Relaxed structures from a DFT study of the (22-41)[1-100] symmetric tilt grain boundary in hcp Hf

They can include metastable forms and reference structures, such as a clean host or a free molecule. Learned potentials proposed many of the starting structures, and made any amorphous part.

One form of the boundary (Hf64), relaxed in r2SCAN:
64
Lattice="5.54 0 0 2.77 10.2189 0 0 0 25.4779" pbc="T T T"
Hf 3.731 4.21 0.35
Hf 1.834 1.779 0.63
Hf 6.504 9.462 0.834
Hf 4.759 6.964 1.067
Hf 6.554 4.413 2.047
Hf 4.592 2.002 2.294
Hf 3.759 9.67 2.382
Hf 2.051 7.204 2.489
Hf 1.839 2.102 3.949
Hf 3.882 4.52 3.949
Hf 4.802 7.344 3.949
Hf 6.56 9.705 3.949
Hf 2.051 7.204 5.409
Hf 3.759 9.67 5.516
Hf 4.592 2.002 5.604
Hf 6.554 4.413 5.851
Hf 4.759 6.964 6.831
Hf 6.504 9.462 7.064
Hf 1.834 1.779 7.268
Hf 3.731 4.21 7.548
Hf 1.906 6.702 8.324
Hf 3.712 9.197 8.621
Hf 4.613 1.523 8.865
Hf 6.46 3.983 9.176
Hf 4.641 6.466 9.884
Hf 6.473 8.952 10.185
Hf 1.837 1.267 10.452
Hf 3.668 3.753 10.753
Hf 1.85 6.236 11.461
Hf 3.697 8.695 11.772
Hf 4.598 1.021 12.016
Hf 6.404 3.517 12.313
Hf 4.579 6.009 13.089
Hf 6.476 8.44 13.369
Hf 1.806 0.757 13.573
Hf 3.551 3.255 13.806
Hf 1.756 5.806 14.786
Hf 3.718 8.217 15.033
Hf 4.551 0.549 15.121
Hf 6.258 3.015 15.228
Hf 1.749 0.514 16.688
Hf 3.508 2.875 16.688
Hf 4.428 5.698 16.688
Hf 6.471 8.117 16.688
Hf 6.258 3.015 18.148
Hf 4.551 0.549 18.255
Hf 3.718 8.217 18.343
Hf 1.756 5.806 18.59
Hf 3.551 3.255 19.57
Hf 1.806 0.757 19.803
Hf 6.476 8.44 20.007
Hf 4.579 6.009 20.286
Hf 6.404 3.517 21.062
Hf 4.598 1.021 21.36
Hf 3.697 8.695 21.604
Hf 1.85 6.236 21.915
Hf 3.668 3.753 22.623
Hf 1.837 1.267 22.924
Hf 6.473 8.952 23.191
Hf 4.641 6.466 23.492
Hf 6.46 3.983 24.2
Hf 4.613 1.523 24.511
Hf 3.712 9.197 24.755
Hf 1.906 6.702 25.052

One form of the boundary (Hf64), relaxed in r2SCAN:
64
Lattice="5.54 0 0 2.77 10.2189 0 0 0 25.4765" pbc="T T T"
Hf 1.872 6.466 0.054
Hf 3.69 3.984 0.761
Hf 1.843 1.524 1.072
Hf 6.483 9.198 1.316
Hf 4.676 6.702 1.614
Hf 6.5 4.211 2.39
Hf 4.604 1.778 2.669
Hf 3.735 9.462 2.874
Hf 1.99 6.965 3.107
Hf 3.783 4.414 4.086
Hf 1.82 2.002 4.333
Hf 6.531 9.671 4.421
Hf 4.824 7.204 4.528
Hf 4.61 2.102 5.988
Hf 6.651 4.522 5.988
Hf 2.035 7.343 5.988
Hf 3.792 9.705 5.988
Hf 4.824 7.204 7.448
Hf 1.82 2.002 7.643
Hf 6.531 9.671 7.556
Hf 3.783 4.414 7.891
Hf 1.99 6.965 8.87
Hf 3.735 9.462 9.103
Hf 4.604 1.778 9.307
Hf 6.5 4.211 9.586
Hf 4.676 6.702 10.362
Hf 6.483 9.198 10.66
Hf 1.843 1.524 10.904
Hf 3.69 3.984 11.216
Hf 1.872 6.466 11.922
Hf 3.703 8.952 12.224
Hf 4.607 1.267 12.491
Hf 6.438 3.753 12.792
Hf 4.62 6.235 13.499
Hf 6.467 8.695 13.81
Hf 1.827 1.021 14.055
Hf 3.634 3.517 14.352
Hf 1.81 6.008 15.128
Hf 3.706 8.441 15.407
Hf 4.575 0.756 15.612
Hf 6.32 3.254 15.845
Hf 4.527 5.805 16.824
Hf 6.49 8.216 17.071
Hf 1.779 0.548 17.159
Hf 3.486 3.015 17.267
Hf 4.518 0.514 18.726
Hf 6.275 2.876 18.726
Hf 1.659 5.697 18.726
Hf 3.7 8.117 18.726
Hf 3.486 3.015 20.186
Hf 1.779 0.548 20.294
Hf 6.49 8.216 20.381
Hf 4.527 5.805 20.629
Hf 6.32 3.254 21.608
Hf 4.575 0.756 21.841
Hf 3.706 8.441 22.046
Hf 1.81 6.008 22.325
Hf 3.634 3.517 23.101
Hf 1.827 1.021 23.398
Hf 6.467 8.695 23.643
Hf 4.62 6.235 23.954
Hf 6.438 3.753 24.66
Hf 4.607 1.267 24.962
Hf 3.703 8.952 25.229

One form of the boundary (Hf68), relaxed in r2SCAN:
68
Lattice="5.54 0 0 2.77 10.2189 0 0 0 27.162" pbc="T T T"
Hf 3.656 6.018 0.52
Hf 1.823 3.472 0.837
Hf 3.688 0.964 1.194
Hf 4.601 8.732 1.536
Hf 6.454 6.265 2.053
Hf 4.612 3.707 2.379
Hf 0.929 1.229 2.818
Hf 7.381 8.99 3.154
Hf 3.698 6.512 3.593
Hf 1.856 3.954 3.919
Hf 3.709 1.487 4.436
Hf 4.622 9.255 4.778
Hf 6.486 6.746 5.134
Hf 4.654 4.201 5.452
Hf 0.972 1.729 6.091
Hf 7.377 9.524 6.389
Hf 3.741 7.025 6.679
Hf 1.983 4.471 6.941
Hf 3.806 1.954 7.801
Hf 4.577 9.79 8.1
Hf 6.532 7.261 8.211
Hf 4.829 4.757 8.329
Hf 1.165 2.114 9.777
Hf 2.032 4.945 9.777
Hf 3.806 7.29 9.777
Hf 7.383 9.907 9.777
Hf 4.829 4.757 11.224
Hf 6.532 7.261 11.342
Hf 4.577 9.79 11.453
Hf 3.806 1.954 11.752
Hf 1.983 4.471 12.612
Hf 3.741 7.025 12.874
Hf 7.377 9.524 13.164
Hf 0.972 1.729 13.462
Hf 4.654 4.201 14.101
Hf 6.486 6.746 14.419
Hf 4.622 9.255 14.775
Hf 3.709 1.487 15.117
Hf 1.856 3.954 15.634
Hf 3.698 6.512 15.96
Hf 7.381 8.99 16.399
Hf 0.929 1.229 16.735
Hf 4.612 3.707 17.174
Hf 6.454 6.265 17.5
Hf 4.601 8.732 18.017
Hf 3.688 0.964 18.359
Hf 1.823 3.472 18.716
Hf 3.656 6.018 19.033
Hf 7.338 8.49 19.672
Hf 0.933 0.695 19.97
Hf 4.569 3.194 20.26
Hf 6.327 5.748 20.522
Hf 4.504 8.264 21.382
Hf 3.733 0.429 21.681
Hf 1.778 2.958 21.792
Hf 3.481 5.462 21.91
Hf 0.927 0.311 23.358
Hf 4.504 2.929 23.358
Hf 6.278 5.274 23.358
Hf 7.145 8.105 23.358
Hf 3.481 5.462 24.805
Hf 1.778 2.958 24.923
Hf 3.733 0.429 25.034
Hf 4.504 8.264 25.333
Hf 6.327 5.748 26.193
Hf 4.569 3.194 26.455
Hf 0.933 0.695 26.745
Hf 7.338 8.49 27.043

One form of the boundary (Hf62), relaxed in r2SCAN:
62
Lattice="5.54 0 0 2.77 10.2189 0 0 0 24.7406" pbc="T T T"
Hf 3.93 9.445 0.159
Hf 2.112 7.002 0.535
Hf 4.055 4.632 1.282
Hf 2.086 2.111 1.352
Hf 6.645 9.774 1.585
Hf 5.3 7.266 2.457
Hf 6.809 4.686 2.949
Hf 3.686 10.21 3.004
Hf 4.504 2.218 3.215
Hf 2.611 7.493 3.393
Hf 6.269 9.645 4.522
Hf 3.955 4.791 4.674
Hf 1.806 2.077 4.86
Hf 6.871 6.682 5.6
Hf 3.469 9.336 5.878
Hf 4.451 1.692 6.308
Hf 6.188 4.148 6.76
Hf 4.319 6.649 7.126
Hf 6.229 9.182 7.549
Hf 1.617 1.414 7.88
Hf 3.393 3.96 8.183
Hf 7.089 6.409 8.714
Hf 3.43 8.884 9.065
Hf 4.372 1.236 9.455
Hf 6.198 3.687 9.845
Hf 4.331 6.15 10.315
Hf 6.243 8.647 10.666
Hf 1.6 0.883 10.96
Hf 3.368 3.451 11.42
Hf 7.093 5.897 11.897
Hf 3.419 8.348 12.314
Hf 4.38 0.774 12.529
Hf 6.198 3.217 12.905
Hf 4.255 5.587 13.652
Hf 6.224 8.108 13.722
Hf 1.665 0.445 13.956
Hf 3.01 2.953 14.827
Hf 1.501 5.533 15.32
Hf 4.624 0.009 15.375
Hf 3.806 8.001 15.585
Hf 5.699 2.726 15.763
Hf 2.041 0.574 16.892
Hf 4.355 5.428 17.044
Hf 6.504 8.142 17.231
Hf 1.439 3.536 17.97
Hf 4.841 0.883 18.248
Hf 3.859 8.527 18.678
Hf 2.121 6.071 19.13
Hf 3.991 3.57 19.496
Hf 2.081 1.037 19.919
Hf 6.692 8.805 20.25
Hf 4.917 6.258 20.553
Hf 1.221 3.81 21.084
Hf 4.879 1.335 21.435
Hf 3.937 8.983 21.825
Hf 2.112 6.532 22.215
Hf 3.979 4.069 22.685
Hf 2.067 1.572 23.037
Hf 6.71 9.336 23.331
Hf 4.942 6.768 23.79
Hf 1.217 4.322 24.267
Hf 4.891 1.871 24.685

The cleaved cell (Hf64, net moment 1.3 μB), relaxed in r2SCAN with forces of up to 0.13 eV/Å left:
64
Lattice="5.54 0 0 2.77 10.2189 0 0 0 38.4779" pbc="T T F"
Hf 4.581 4.271 7.014
Hf 1.034 1.981 7.388
Hf 7.194 9.686 7.729
Hf 3.834 7.256 8.028
Hf 1.935 4.724 8.309
Hf 3.618 2.181 8.857
Hf 4.635 9.93 9.214
Hf 6.453 7.406 9.547
Hf 4.589 4.946 9.907
Hf 0.913 2.482 10.354
Hf 7.38 10.152 10.744
Hf 3.709 7.66 11.109
Hf 1.842 5.19 11.522
Hf 3.692 2.687 11.944
Hf 1.833 0.2 12.314
Hf 6.469 7.924 12.703
Hf 4.617 5.436 13.105
Hf 0.928 2.939 13.51
Hf 4.611 0.442 13.906
Hf 3.699 8.167 14.292
Hf 1.844 5.681 14.688
Hf 3.7 3.19 15.097
Hf 1.845 0.695 15.483
Hf 6.465 8.416 15.881
Hf 4.615 5.927 16.275
Hf 6.466 3.435 16.676
Hf 4.616 0.941 17.07
Hf 3.696 8.669 17.457
Hf 1.849 6.175 17.855
Hf 3.696 3.682 18.255
Hf 1.849 1.187 18.648
Hf 6.468 8.912 19.044
Hf 4.617 6.424 19.434
Hf 6.466 3.931 19.83
Hf 4.619 1.435 20.223
Hf 3.695 9.162 20.623
Hf 1.849 6.668 21.02
Hf 3.699 4.177 21.408
Hf 1.849 1.683 21.802
Hf 6.469 9.41 22.203
Hf 4.62 6.92 22.597
Hf 6.47 4.423 22.995
Hf 4.615 1.928 23.381
Hf 3.701 9.656 23.79
Hf 7.386 7.17 24.186
Hf 3.704 4.675 24.572
Hf 1.847 2.178 24.968
Hf 6.468 9.901 25.373
Hf 4.616 7.413 25.774
Hf 6.482 4.917 26.164
Hf 4.623 2.43 26.534
Hf 3.703 10.146 26.956
Hf 7.376 7.676 27.369
Hf 3.704 5.184 27.734
Hf 1.862 2.635 28.124
Hf 3.726 0.171 28.571
Hf 4.632 7.93 28.931
Hf 6.45 5.407 29.264
Hf 4.697 2.937 29.621
Hf 0.839 0.393 30.169
Hf 7.251 8.081 30.45
Hf 3.891 5.65 30.749
Hf 1.74 3.137 31.09
Hf 3.733 0.846 31.464

The cleaved cell (Hf64, net moment 1.3 μB), relaxed in r2SCAN under constraints:
64
Lattice="5.54 0 0 2.77 10.2189 0 0 0 38.4779" pbc="T T F"
Hf 4.625 7.122 7.001
Hf 6.59 9.4 7.33
Hf 1.657 1.708 7.604
Hf 3.839 4.185 7.888
Hf 1.983 6.694 8.298
Hf 3.638 9.223 8.802
Hf 4.636 1.484 9.078
Hf 6.453 4.036 9.393
Hf 4.607 6.461 9.92
Hf 6.466 8.901 10.312
Hf 1.837 1.267 10.597
Hf 3.668 3.753 10.899
Hf 1.85 6.236 11.606
Hf 3.697 8.695 11.917
Hf 4.598 1.021 12.162
Hf 6.404 3.517 12.459
Hf 4.579 6.009 13.235
Hf 6.476 8.44 13.515
Hf 1.806 0.757 13.719
Hf 3.551 3.255 13.952
Hf 1.756 5.806 14.932
Hf 3.718 8.217 15.178
Hf 4.551 0.549 15.266
Hf 6.258 3.015 15.374
Hf 1.749 0.514 16.834
Hf 3.508 2.875 16.834
Hf 4.428 5.698 16.834
Hf 6.471 8.117 16.834
Hf 6.258 3.015 18.293
Hf 4.551 0.549 18.401
Hf 3.718 8.217 18.489
Hf 1.756 5.806 18.736
Hf 3.551 3.255 19.716
Hf 1.806 0.757 19.949
Hf 6.476 8.44 20.153
Hf 4.579 6.009 20.432
Hf 6.404 3.517 21.208
Hf 4.598 1.021 21.506
Hf 3.697 8.695 21.75
Hf 1.85 6.236 22.061
Hf 3.668 3.753 22.768
Hf 1.837 1.267 23.07
Hf 6.483 8.941 23.364
Hf 4.61 6.494 23.725
Hf 6.457 4.027 24.27
Hf 4.619 1.495 24.634
Hf 3.715 9.214 24.971
Hf 1.862 6.735 25.35
Hf 3.713 4.259 25.841
Hf 1.846 1.751 26.206
Hf 6.479 9.469 26.55
Hf 4.633 6.98 26.948
Hf 6.499 4.519 27.419
Hf 4.627 2.014 27.774
Hf 3.703 9.681 28.141
Hf 7.386 7.221 28.58
Hf 3.712 4.772 28.975
Hf 1.884 2.242 29.301
Hf 6.41 9.987 29.642
Hf 4.737 7.446 30.182
Hf 6.631 4.921 30.49
Hf 4.446 2.479 30.785
Hf 3.825 10.182 31.11
Hf 7.382 7.896 31.477

The cleaved cell (Hf64, net moment 1.1 μB), relaxed in r2SCAN under constraints:
64
Lattice="5.54 0 0 2.77 10.2189 0 0 0 38.4779" pbc="T T F"
Hf 3.771 4.955 6.946
Hf 7.297 7.211 7.386
Hf 3.898 9.672 7.705
Hf 4.483 1.912 7.959
Hf 6.413 4.458 8.241
Hf 4.729 6.986 8.873
Hf 6.458 9.459 9.196
Hf 1.861 1.763 9.487
Hf 3.733 4.235 9.815
Hf 1.885 6.704 10.375
Hf 3.714 9.226 10.733
Hf 4.609 1.51 11.032
Hf 6.457 4.009 11.411
Hf 4.623 6.499 11.996
Hf 6.488 8.945 12.317
Hf 1.837 1.267 12.619
Hf 3.668 3.753 12.921
Hf 1.85 6.236 13.628
Hf 3.697 8.695 13.939
Hf 4.598 1.021 14.184
Hf 6.404 3.517 14.481
Hf 4.579 6.009 15.257
Hf 6.476 8.44 15.537
Hf 1.806 0.757 15.741
Hf 3.551 3.255 15.973
Hf 1.756 5.806 16.954
Hf 3.718 8.217 17.2
Hf 4.551 0.549 17.288
Hf 6.258 3.015 17.396
Hf 1.749 0.514 18.856
Hf 3.508 2.875 18.856
Hf 4.428 5.698 18.856
Hf 6.471 8.117 18.856
Hf 6.258 3.015 20.315
Hf 4.551 0.549 20.423
Hf 3.718 8.217 20.511
Hf 1.756 5.806 20.758
Hf 3.551 3.255 21.738
Hf 1.806 0.757 21.971
Hf 6.476 8.44 22.175
Hf 4.579 6.009 22.454
Hf 6.404 3.517 23.23
Hf 4.598 1.021 23.528
Hf 3.697 8.695 23.772
Hf 1.85 6.236 24.083
Hf 3.668 3.753 24.79
Hf 1.837 1.267 25.092
Hf 6.479 8.942 25.397
Hf 4.608 6.496 25.748
Hf 6.465 4.018 26.302
Hf 4.625 1.496 26.648
Hf 3.714 9.205 26.999
Hf 1.844 6.753 27.388
Hf 3.713 4.277 27.855
Hf 1.859 1.708 28.22
Hf 6.507 9.463 28.624
Hf 4.654 7.008 28.966
Hf 6.476 4.489 29.372
Hf 4.698 2.019 29.725
Hf 3.615 9.678 30.229
Hf 7.265 7.166 30.494
Hf 3.914 4.763 30.846
Hf 1.754 2.195 31.184
Hf 6.511 10.122 31.531
